Relaxed structures: Fm-3m NbN(100) on Fm-3m BaO(100)

8 cells of NbN(100) on 5 of BaO(100), with [010] along [01-3]; the film is strained by −1.0% and −1.0% in the plane and +0.6% along its normal. The learned potential PET-MAD placed the film on the substrate, for up to three pairs of terminations. DFT then relaxed up to 6 Å on each side of the interface, with the rest of the substrate held and the rest of the film rigid, and the same atoms of each slab alone.

The interface (35 Ba, 48 N, 48 Nb and 35 O atoms), relaxed in r2SCAN+rVV10:
166
Lattice="3.9007 7.8013 0 -7.8013 3.9007 0 0 0 44.8" pbc="T T F"
Ba -3.901 3.9 6.974
Ba 0 3.9 6.974
Ba -3.901 7.8 6.974
Ba -0.001 7.8 6.974
Ba 3.9 7.8 6.974
O -1.955 1.942 7.112
O -5.856 5.843 7.112
O -1.955 5.843 7.112
O 1.946 5.843 7.112
O -1.955 9.743 7.112
O -0.007 0.004 9.645
O -3.908 3.905 9.645
O -0.007 3.905 9.645
O -3.908 7.806 9.645
O -0.007 7.806 9.645
Ba -1.947 1.954 9.704
Ba -5.848 5.855 9.704
Ba -1.947 5.855 9.704
Ba 1.953 5.855 9.704
Ba -1.947 9.755 9.704
Ba 0 0 12.484
O -1.95 1.95 12.484
Ba -3.901 3.901 12.484
Ba 0 3.901 12.484
O -5.851 5.851 12.484
O -1.95 5.851 12.484
O 1.95 5.851 12.484
Ba -3.901 7.801 12.484
Ba 0 7.801 12.484
O -1.95 9.752 12.484
O 0 0 15.242
Ba -1.95 1.95 15.242
O -3.901 3.901 15.242
O 0 3.901 15.242
Ba -5.851 5.851 15.242
Ba -1.95 5.851 15.242
Ba 1.95 5.851 15.242
O -3.901 7.801 15.242
O 0 7.801 15.242
Ba -1.95 9.752 15.242
Ba 0 0 18
O -1.95 1.95 18
Ba -3.901 3.901 18
Ba 0 3.901 18
O -5.851 5.851 18
O -1.95 5.851 18
O 1.95 5.851 18
Ba -3.901 7.801 18
Ba 0 7.801 18
O -1.95 9.752 18
Ba -1.956 1.948 20.711
Ba -5.839 5.85 20.709
O 0.004 0.117 20.81
O 0.004 3.783 20.802
Ba -1.982 5.859 20.776
Ba 1.951 5.85 20.755
Ba -1.913 9.739 20.781
O -3.891 3.901 20.859
O -3.96 7.763 20.861
O 0.062 7.84 20.858
O -2.043 5.789 23.248
O -1.818 9.848 23.247
O 1.96 5.861 23.251
Ba -0.07 3.989 23.567
Ba -0.012 7.674 23.6
Ba -3.901 7.917 23.603
Ba -3.824 11.61 23.564
Ba -3.877 3.889 23.723
O -1.701 1.731 24.292
O -6.031 6.13 24.296
Nb -1.508 1.628 26.302
N -0.367 3.49 26.313
N -7.353 4.369 26.305
Nb -6.222 6.223 26.3
N -1.364 6.407 26.341
N 1.465 7.395 26.396
N -5.28 8.263 26.415
N -2.447 9.261 26.351
N -3.44 2.519 26.453
N -4.281 5.349 26.454
Nb -5.414 3.379 26.793
Nb -2.303 4.495 26.788
Nb 0.574 5.416 26.776
Nb -3.298 7.336 26.84
Nb -0.512 8.333 26.84
Nb -4.38 10.256 26.781
Nb -0.426 3.391 28.584
Nb -7.297 4.464 28.584
N -1.427 1.494 28.734
Nb -3.36 2.472 28.729
Nb -4.364 5.377 28.73
N -6.294 6.362 28.728
Nb 1.544 7.354 28.7
Nb -5.363 8.301 28.711
Nb -1.43 6.369 28.751
Nb -2.391 9.282 28.757
N -5.346 3.447 28.87
N -2.377 4.403 28.868
N 0.501 5.383 28.857
N -3.398 7.343 28.892
N -0.423 8.305 28.893
N -4.319 10.274 28.86
N -0.349 3.385 30.888
N -7.374 4.466 30.887
N 1.589 7.289 30.947
Nb -1.504 1.536 31.038
N -3.462 2.531 30.969
N -4.246 5.346 30.971
Nb -6.217 6.315 31.032
N -1.503 6.422 30.963
N -5.412 8.362 30.955
N -2.305 9.258 30.967
Nb -5.441 3.514 31.08
Nb -2.269 4.364 31.081
Nb 0.436 5.418 31.077
Nb -3.474 7.39 31.094
Nb -0.333 8.286 31.093
Nb -4.261 10.234 31.076
N -1.425 1.486 33.208
Nb -3.375 2.461 33.208
N -5.325 3.436 33.208
Nb -0.449 3.436 33.208
Nb -7.276 4.411 33.208
N -2.4 4.411 33.208
Nb -4.35 5.386 33.208
N 0.526 5.386 33.208
N -6.3 6.362 33.208
Nb -1.424 6.362 33.208
N -3.375 7.337 33.208
Nb 1.501 7.337 33.208
Nb -5.325 8.312 33.208
N -0.449 8.312 33.208
Nb -2.4 9.287 33.208
N -4.35 10.262 33.208
N -3.376 2.458 35.377
N -0.45 3.433 35.377
N -7.276 4.408 35.377
N -4.351 5.383 35.377
N -1.425 6.359 35.377
N 1.5 7.334 35.377
N -5.326 8.309 35.377
N -2.401 9.284 35.377
Nb -1.424 1.483 35.58
Nb -5.325 3.433 35.58
Nb -2.399 4.409 35.58
Nb 0.526 5.384 35.58
Nb -6.3 6.359 35.58
Nb -3.375 7.334 35.58
Nb -0.449 8.309 35.58
Nb -4.35 10.26 35.58
Nb -3.364 2.456 37.505
Nb -0.438 3.431 37.505
Nb -7.264 4.406 37.505
Nb -4.339 5.382 37.505
Nb -1.413 6.357 37.505
Nb 1.512 7.332 37.505
Nb -5.314 8.307 37.505
Nb -2.388 9.282 37.505
N -1.412 1.482 37.788
N -5.313 3.432 37.788
N -2.387 4.407 37.788
N 0.538 5.382 37.788
N -6.288 6.357 37.788
N -3.362 7.332 37.788
N -0.437 8.308 37.788
N -4.338 10.258 37.788

The strained slab of Fm-3m NbN(100) alone (48 N and 48 Nb atoms), relaxed in r2SCAN+rVV10:
96
Lattice="3.9007 7.8013 0 -7.8013 3.9007 0 0 0 25.6" pbc="T T F"
N -3.304 2.596 7.064
N -0.386 3.554 7.063
N -7.204 4.546 7.063
N -4.287 5.504 7.063
N -1.353 6.496 7.064
N 1.564 7.454 7.062
N -5.253 8.446 7.064
N -2.337 9.405 7.063
Nb -1.37 1.589 7.431
Nb -5.271 3.539 7.431
Nb -2.322 4.561 7.431
Nb 0.58 5.489 7.431
Nb -6.222 6.511 7.431
Nb -3.32 7.44 7.431
Nb -0.372 8.462 7.431
Nb -4.273 10.413 7.431
Nb -3.345 2.502 9.382
Nb -0.338 3.644 9.381
Nb -7.246 4.453 9.381
Nb -4.239 5.595 9.381
Nb -1.395 6.403 9.382
Nb 1.612 7.545 9.38
Nb -5.296 8.354 9.382
Nb -2.289 9.496 9.381
N -1.312 1.693 9.529
N -5.212 3.643 9.529
N -2.371 4.454 9.529
N 0.638 5.594 9.529
N -6.271 6.404 9.529
N -3.262 7.544 9.529
N -0.42 8.355 9.529
N -4.321 10.305 9.529
N -3.345 2.483 11.631
N -0.331 3.659 11.632
N -7.246 4.432 11.631
N -4.231 5.609 11.631
N -1.391 6.382 11.632
N 1.616 7.561 11.631
N -5.292 8.331 11.631
N -2.285 9.512 11.631
Nb -1.291 1.71 11.764
Nb -5.193 3.661 11.764
Nb -2.383 4.431 11.764
Nb 0.663 5.61 11.764
Nb -6.284 6.38 11.764
Nb -3.239 7.56 11.764
Nb -0.436 8.333 11.764
Nb -4.337 10.283 11.764
N -1.353 1.61 13.898
Nb -3.304 2.586 13.898
N -5.254 3.561 13.898
Nb -0.378 3.561 13.898
Nb -7.204 4.536 13.898
N -2.329 4.536 13.898
Nb -4.279 5.511 13.898
N 0.597 5.511 13.898
N -6.229 6.486 13.898
Nb -1.353 6.486 13.898
N -3.304 7.461 13.898
Nb 1.572 7.461 13.898
Nb -5.254 8.437 13.898
N -0.378 8.437 13.898
Nb -2.329 9.412 13.898
N -4.279 10.387 13.898
N -3.304 2.583 16.067
N -0.379 3.558 16.067
N -7.205 4.533 16.067
N -4.28 5.508 16.067
N -1.354 6.483 16.067
N 1.571 7.458 16.067
N -5.255 8.434 16.067
N -2.329 9.409 16.067
Nb -1.353 1.608 16.27
Nb -5.254 3.558 16.27
Nb -2.328 4.533 16.27
Nb 0.597 5.508 16.27
Nb -6.229 6.484 16.27
Nb -3.304 7.459 16.27
Nb -0.378 8.434 16.27
Nb -4.279 10.384 16.27
Nb -3.293 2.581 18.195
Nb -0.367 3.556 18.195
Nb -7.193 4.531 18.195
Nb -4.268 5.506 18.195
Nb -1.342 6.481 18.195
Nb 1.583 7.457 18.195
Nb -5.243 8.432 18.195
Nb -2.317 9.407 18.195
N -1.341 1.606 18.477
N -5.242 3.556 18.477
N -2.316 4.532 18.477
N 0.61 5.507 18.477
N -6.217 6.482 18.477
N -3.291 7.457 18.477
N -0.366 8.432 18.477
N -4.266 10.383 18.477
